Relaxed crystal structures

Ba3PCl3 (Pm-3m), relaxed in r2SCAN+rVV10:
{"group": "Pm-3m", "cell": {"a": 6.36}, "sites": [["Ba", "3c", 0, 0.5, 0.5], ["P", "1b", 0.5, 0.5, 0.5], ["Cl", "3d", 0.5, 0, 0]]}

CsBaP (Pnma), relaxed in r2SCAN:
{"group": "Pnma", "cell": {"a": 9.295, "b": 5.468, "c": 9.204}, "sites": [["Cs", "4c", 0.0165, 0.25, 0.1653], ["Ba", "4c", 0.1523, 0.25, 0.5846], ["P", "4c", 0.307, 0.25, 0.8978]]}

RbBaP (P-421m), relaxed in r2SCAN+rVV10:
{"group": "P-42_1m", "cell": {"a": 7.992, "c": 7.705}, "sites": [["Rb", "4e", 0.1914, 0.6914, 0.3897], ["Ba", "2a", 0, 0, 0], ["Ba", "2c", 0, 0.5, 0.9532], ["P", "4e", 0.2693, 0.7693, 0.8081]]}

CsBaP (F-43m), relaxed in r2SCAN:
{"group": "F-43m", "cell": {"a": 7.951}, "sites": [["Cs", "4b", 0.5, 0.5, 0.5], ["Ba", "4a", 0, 0, 0], ["P", "4c", 0.25, 0.25, 0.25]]}

Rb2Ba2SbP (Cmm2), relaxed in r2SCAN+rVV10:
{"group": "Cmm2", "cell": {"a": 11.752, "b": 11.583, "c": 8.041}, "sites": [["Ba", "2a", 0, 0, 0.96], ["Ba", "2b", 0, 0.5, 0.0581], ["Ba", "4c", 0.25, 0.25, 0.0171], ["Sb", "4d", 0.27, 0, 0.7883], ["P", "4e", 0, 0.2301, 0.1815], ["Rb", "4d", 0.1789, 0, 0.3723], ["Rb", "4e", 0, 0.2982, 0.6002]]}

Rb2Ba2SbP (P-6m2), relaxed in r2SCAN:
{"group": "P-6m2", "cell": {"a": 5.9, "c": 7.339}, "sites": [["Rb", "2g", 0, 0, 0.2408], ["Ba", "1c", "1/3", "2/3", 0], ["P", "1e", "2/3", "1/3", 0], ["Sb", "1d", "1/3", "2/3", 0.5], ["Ba", "1f", "2/3", "1/3", 0.5]]}

Cs2Ba2SbP (Cmm2), relaxed in r2SCAN+rVV10:
{"group": "Cmm2", "cell": {"a": 11.466, "b": 11.447, "c": 8.523}, "sites": [["Ba", "2a", 0, 0, 0.972], ["Ba", "2b", 0, 0.5, -0.0008], ["Ba", "4c", 0.25, 0.25, -0.0136], ["Sb", "4d", 0.2556, 0, 0.7612], ["P", "4e", 0, 0.2442, 0.1584], ["Cs", "4d", 0.2276, 0, 0.3375], ["Cs", "4e", 0, 0.2629, 0.5822]]}

Ba4SbPO (I4mm), relaxed in r2SCAN+rVV10:
{"group": "I4mm", "cell": {"a": 5.131, "c": 18.067}, "sites": [["Ba", "4b", 0, 0.5, 0], ["O", "2a", 0, 0, 0.021], ["Ba", "2a", 0, 0, 0.1624], ["Sb", "2a", 0, 0, 0.3566], ["P", "2a", 0, 0, 0.6264], ["Ba", "2a", 0, 0, 0.8032]]}

KBa3POTe (I4mm), relaxed in r2SCAN:
{"group": "I4mm", "cell": {"a": 5.164, "c": 18.185}, "sites": [["Ba", "4b", 0, 0.5, 0], ["O", "2a", 0, 0, 0.0225], ["Ba", "2a", 0, 0, 0.1618], ["Te", "2a", 0, 0, 0.3574], ["P", "2a", 0, 0, 0.6168], ["K", "2a", 0, 0, 0.7998]]}

KBa2SrPOTe (Imm2), relaxed in r2SCAN+rVV10:
{"group": "Imm2", "cell": {"a": 5.016, "b": 5.026, "c": 17.888}, "sites": [["Ba", "2b", 0, 0.5, 0], ["Sr", "2b", 0, 0.5, 0.5103], ["O", "2a", 0, 0, 0.0231], ["Ba", "2a", 0, 0, 0.1665], ["Te", "2a", 0, 0, 0.3641], ["P", "2a", 0, 0, 0.6218], ["K", "2a", 0, 0, 0.8094]]}
